Relaxed point defects in AlOsNCl6 (Pc)

Each is one defect in a periodic cell, named by the atoms that it adds and removes. Nearby atoms may have rearranged, and its site needn't be the most stable one. Unless it was free, the lattice is the bulk crystal's, which may come from another functional.

One interstitial H atom (Al8Cl48HN8Os8, charge +1), loosely relaxed in r2SCAN+rVV10:
73
Lattice="-12.2195 0 -0.6209 -6.1097 11.4231 -0.3104 1.8271 0 -13.9062" pbc="T T T"
Cl -10.382 3.111 -14.496
Cl -10.083 8.803 -14.499
Cl -8.384 0.365 -14.27
Cl -8.255 6.033 -14.02
Cl -2.142 0.435 -13.825
Cl -11.274 6.107 -12.851
Cl -13.607 8.745 -12.935
Cl -5.076 0.327 -12.468
Cl -5.081 6.023 -12.498
Cl -7.474 2.916 -12.387
Os -9.137 1.367 -12.189
Cl 0.968 0.344 -12.126
Cl -7.494 8.592 -12.054
Cl -1.408 3.038 -11.965
Os -9.211 7.09 -12.05
Os -2.988 7.139 -12.039
Os -3.032 1.442 -11.807
N -8.571 0.278 -11.104
N -2.322 6.073 -10.989
Cl -10.259 2.888 -10.915
N -8.805 6.001 -10.894
Cl -10.438 8.645 -10.934
N -2.486 0.412 -10.655
Cl -4.277 2.954 -10.652
Cl -4.096 8.601 -10.683
Cl -12.078 5.41 -9.568
Cl -12.23 11.131 -9.424
Cl -6.089 5.601 -9.069
Cl -5.817 11.407 -8.934
Al -11.293 6.188 -7.825
Cl -11.372 8.272 -7.555
Al -11.051 0.535 -7.455
Cl -9.254 10.947 -7.469
Al -5.16 0.481 -7.45
Al -5.051 6.269 -7.401
Cl -5.259 2.573 -7.308
Cl -10.897 2.676 -7.328
Cl -9.266 5.377 -7.306
Cl -15.192 11.04 -7.316
Cl -4.901 8.361 -7.225
Cl -3.099 5.208 -7.139
Cl -12.29 5.279 -6.032
Cl -12.015 11.031 -5.828
Cl -8.326 8.313 -5.694
Cl -5.87 5.412 -5.506
Cl -14.455 8.382 -5.476
Cl -2.296 2.52 -5.364
Os -9.934 9.917 -5.411
Cl -5.943 11.087 -5.379
Os -10.182 4.376 -5.285
Os -16.119 9.942 -5.347
Cl -8.358 3.058 -5.067
Os -3.843 4.186 -5.066
N -9.89 5.717 -4.32
N -9.27 10.952 -4.331
N -15.618 10.959 -4.165
H -10.095 6.78 -4.081
Cl -11.266 2.919 -3.951
N -3.135 5.173 -3.967
Cl -11.019 8.41 -4.032
Cl -5.04 2.728 -3.787
Cl -5.158 8.394 -3.648
Cl -12.693 5.97 -2.524
Cl -6.761 0.133 -2.159
Cl -7.129 5.864 -2.195
Cl -0.862 0.279 -1.827
Al -12.069 5.199 -0.68
Al -12.041 10.898 -0.676
Al -6.118 5.178 -0.494
Cl -6.018 3.088 -0.369
Al -6.122 10.913 -0.404
Cl -4.125 6.157 -0.25
Cl -6.238 8.818 -0.329

One interstitial H atom (Al8Cl48HN8Os8, charge -1), loosely relaxed in r2SCAN+rVV10:
73
Lattice="-12.2195 0 -0.6209 -6.1097 11.4231 -0.3104 1.8271 0 -13.9062" pbc="T T T"
Cl -10.066 3.001 -14.474
Al -10.193 5.114 -14.491
Al -10.459 10.727 -14.511
Cl -8.261 6.089 -14.15
Cl -10.567 8.665 -14.197
Cl -4.277 8.706 -14.195
Cl -8.33 0.177 -14.079
Cl -4.415 2.987 -14.149
Cl -2.33 0.237 -14.013
Cl -2.339 5.939 -13.819
Cl -11.125 5.804 -12.587
Cl -13.655 8.453 -12.507
Cl -5.275 5.982 -12.442
Cl -5.092 0.25 -12.321
Cl -1.351 2.898 -12.308
Cl 0.899 0.227 -12.186
Os -9.224 1.178 -12.057
Cl -7.74 8.79 -12.124
Cl -7.493 2.651 -12.04
Os -9.117 6.961 -12.018
Os -2.976 1.338 -11.942
Os -3.173 6.967 -11.79
N -8.148 5.727 -11.159
N -8.798 0.051 -10.943
N -2.319 0.302 -10.854
Cl -10.409 2.724 -10.887
N -2.715 5.882 -10.65
Cl -4.035 2.873 -10.63
Cl -4.339 8.539 -10.628
H -8.254 5.772 -10.122
Cl -9.89 7.849 -9.952
Cl -12.444 5.635 -9.451
Cl -6.08 11.091 -9.126
Cl -6.24 0.156 -9.005
Cl -5.658 5.438 -9.01
Al -11.012 6.66 -8.295
Cl -9.165 5.418 -7.797
Al -11.376 0.576 -7.75
Cl -11.504 2.659 -7.711
Cl -15.481 11.121 -7.598
Cl -9.329 10.979 -7.471
Cl -11.638 8.54 -7.421
Al -5.135 0.678 -7.325
Al -4.976 6.259 -7.225
Cl -5.156 8.349 -7.173
Cl -4.671 2.716 -7.146
Cl -2.96 5.522 -6.63
Cl -8.283 2.752 -6.059
Cl -11.781 5.597 -6.128
Os -9.794 4.453 -5.67
Cl -12.109 11.312 -5.745
Cl -8.529 8.391 -5.648
Cl -14.576 8.683 -5.574
Cl -6.169 11.175 -5.567
Os -16.288 10.188 -5.519
Cl -5.955 5.38 -5.436
Os -10.076 10.043 -5.352
Cl -2.104 3.009 -4.685
Os -3.867 4.454 -4.654
N -9.014 5.466 -4.645
N -15.78 11.314 -4.441
N -9.337 11.092 -4.332
Cl -10.896 3.03 -4.241
Cl -11.199 8.656 -3.929
Cl -5.222 8.665 -3.654
Cl -5.051 2.844 -3.558
N -3.483 5.546 -3.494
Cl -13.03 5.808 -2.278
Cl -6.959 5.845 -2.125
Cl -7.109 0.008 -2.018
Cl -0.721 0.206 -1.827
Al -6.065 10.8 -0.392
Al -6.187 5.089 -0.349

One interstitial H atom (Al16Cl96HN16Os16, atomic moments summing to 0.9 μB), relaxed in r2SCAN+rVV10:
145
Lattice="12.2195 -11.4231 0.6209 -12.2195 -11.4231 -0.6209 -10.3924 0 -14.5271" pbc="T T T"
Cl -16.538 -14.041 -14.822
Cl -20.478 -11.003 -14.768
Cl -14.442 -16.698 -14.667
Cl -14.464 -11.055 -14.571
Cl -14.434 -5.315 -14.649
Cl -10.269 -19.765 -14.472
Cl -10.304 -14.052 -14.489
Cl -10.311 -8.334 -14.478
Cl -10.116 -2.622 -14.453
Cl -8.32 -16.743 -14.213
Cl -4.236 -14.035 -14.197
Cl -8.332 -11.045 -14.233
Cl -4.155 -8.329 -14.186
Cl -8.262 -5.385 -14.018
Cl -2.168 -11.034 -13.927
Cl -17.335 -11.089 -13.071
Cl -11.216 -16.809 -12.752
Cl -13.565 -14.116 -12.81
Cl -11.219 -11.103 -12.752
Cl -11.243 -5.369 -12.759
Cl -13.583 -8.465 -12.707
Os -15.172 -15.721 -12.567
Cl -5.059 -16.803 -12.466
Os -15.239 -10.026 -12.509
Cl -5.036 -11.086 -12.428
Cl -5.039 -5.402 -12.445
Cl -7.469 -19.834 -12.26
Cl -7.472 -14.17 -12.319
Cl -7.45 -8.503 -12.318
Os -9.134 -15.731 -12.159
Cl -1.331 -14.131 -12.183
Os -9.124 -10.05 -12.165
Os -9.111 -21.414 -12.108
Cl 1.049 -11.106 -12.103
Cl -1.31 -8.431 -12.066
Cl -7.465 -2.831 -12.071
Os -9.179 -4.341 -12.025
Os -2.963 -15.713 -11.95
Os -2.949 -10.009 -11.864
N -14.666 -11.098 -11.412
Cl -16.386 -8.511 -11.257
Cl -16.307 -14.252 -11.248
N -8.575 -16.806 -11.056
N -8.577 -11.14 -11.07
Cl -10.317 -19.91 -10.901
N -2.349 -16.784 -10.872
Cl -10.311 -14.22 -10.931
Cl -10.279 -8.532 -10.923
N -8.746 -5.42 -10.871
N -2.303 -5.367 -10.889
Cl -10.391 -2.777 -10.907
N -2.357 -11.07 -10.765
Cl -4.099 -14.225 -10.655
Cl -4.112 -8.506 -10.609
N 3.663 -11.051 -10.368
Cl -18.189 -11.679 -9.671
Cl -12.106 -17.35 -9.394
Cl -12.176 -11.615 -9.409
Cl -12.078 -5.873 -9.377
Cl -6.018 -17.372 -9.097
Cl -6.043 -11.678 -9.128
Cl -6.056 -5.907 -9.087
Cl 0.239 -11.558 -8.667
Al -11.225 -10.891 -7.711
Al -11.248 -16.613 -7.646
Cl -11.222 -14.502 -7.567
Cl -11.18 -8.799 -7.568
Cl -15.327 -11.819 -7.528
Al -5.109 -16.642 -7.376
Cl -9.223 -11.833 -7.393
Al -5.131 -10.931 -7.417
Al -5.112 -5.206 -7.371
Al -5.109 -22.343 -7.316
Cl -9.251 -17.526 -7.272
Cl -5.099 -14.542 -7.277
Cl -5.185 -8.836 -7.279
Cl -5.128 -20.244 -7.221
Cl -9.193 -6.117 -7.247
Cl -5.09 -3.114 -7.208
Cl -3.122 -11.841 -7.105
Cl -3.114 -6.155 -7.094
Cl -3.103 -17.56 -7.043
Al 1.04 -16.596 -7.017
Cl 1.124 -14.503 -6.871
Al 1.096 -10.885 -6.898
Cl 1.175 -8.774 -6.818
Cl 3.075 -11.799 -6.437
Cl -12.066 -11.736 -5.828
Cl -5.953 -17.467 -5.493
Cl -8.361 -14.441 -5.517
Cl -5.964 -11.791 -5.536
Cl -5.924 -6.08 -5.485
Cl -8.362 -8.7 -5.359
Os -9.983 -12.842 -5.322
Cl -2.229 -8.791 -5.317
Cl -2.225 -20.139 -5.159
Cl 0.126 -17.471 -5.186
Cl -2.217 -14.432 -5.24
Os -10.02 -7.134 -5.203
Cl 0.016 -5.941 -5.192
Cl 0.118 -11.754 -5.109
Os -3.859 -18.555 -4.957
Os -3.86 -12.86 -5.021
Os -3.831 -7.192 -5.016
Cl -2.229 -2.962 -5.022
Os -3.897 -1.411 -4.853
Cl 6.236 -11.775 -4.837
Cl 3.84 -14.406 -4.553
Os 2.085 -7.173 -4.646
Cl 3.877 -8.594 -4.518
Os 2.171 -12.851 -4.44
N -9.354 -11.769 -4.255
Cl -11.135 -14.3 -3.99
N -3.242 -11.774 -3.961
Cl -11.204 -8.646 -3.983
N -3.246 -17.478 -3.886
N -3.168 -6.156 -3.933
Cl -4.997 -20.04 -3.661
Cl -4.986 -14.338 -3.699
Cl -4.961 -8.685 -3.716
Cl -5.055 -2.944 -3.63
N 2.748 -17.485 -3.471
N 2.581 -5.937 -3.53
Cl 0.903 -8.641 -3.391
H 2.073 -5.03 -3.401
Cl 0.938 -14.396 -3.317
N 2.661 -11.807 -3.276
N 8.866 -11.756 -3.124
Cl -12.946 -11.253 -2.397
Cl -7.008 -16.953 -2.132
Cl -6.949 -11.2 -2.149
Cl -6.97 -5.51 -2.146
Cl -0.816 -16.959 -1.803
Cl -0.862 -11.222 -1.791
Cl -0.61 -5.451 -1.799
Cl 5.334 -11.174 -1.491
Al -6.082 -11.946 -0.413
Al -6.047 -6.241 -0.434
Cl -6.05 -8.337 -0.31
Al 0.078 -17.669 -0.068
Al 0.056 -11.957 -0.078
Al 0.137 -6.238 -0.024
Al 0.155 -0.529 -0.029
Al 6.216 -11.936 0.228
Al 6.177 -6.236 0.187
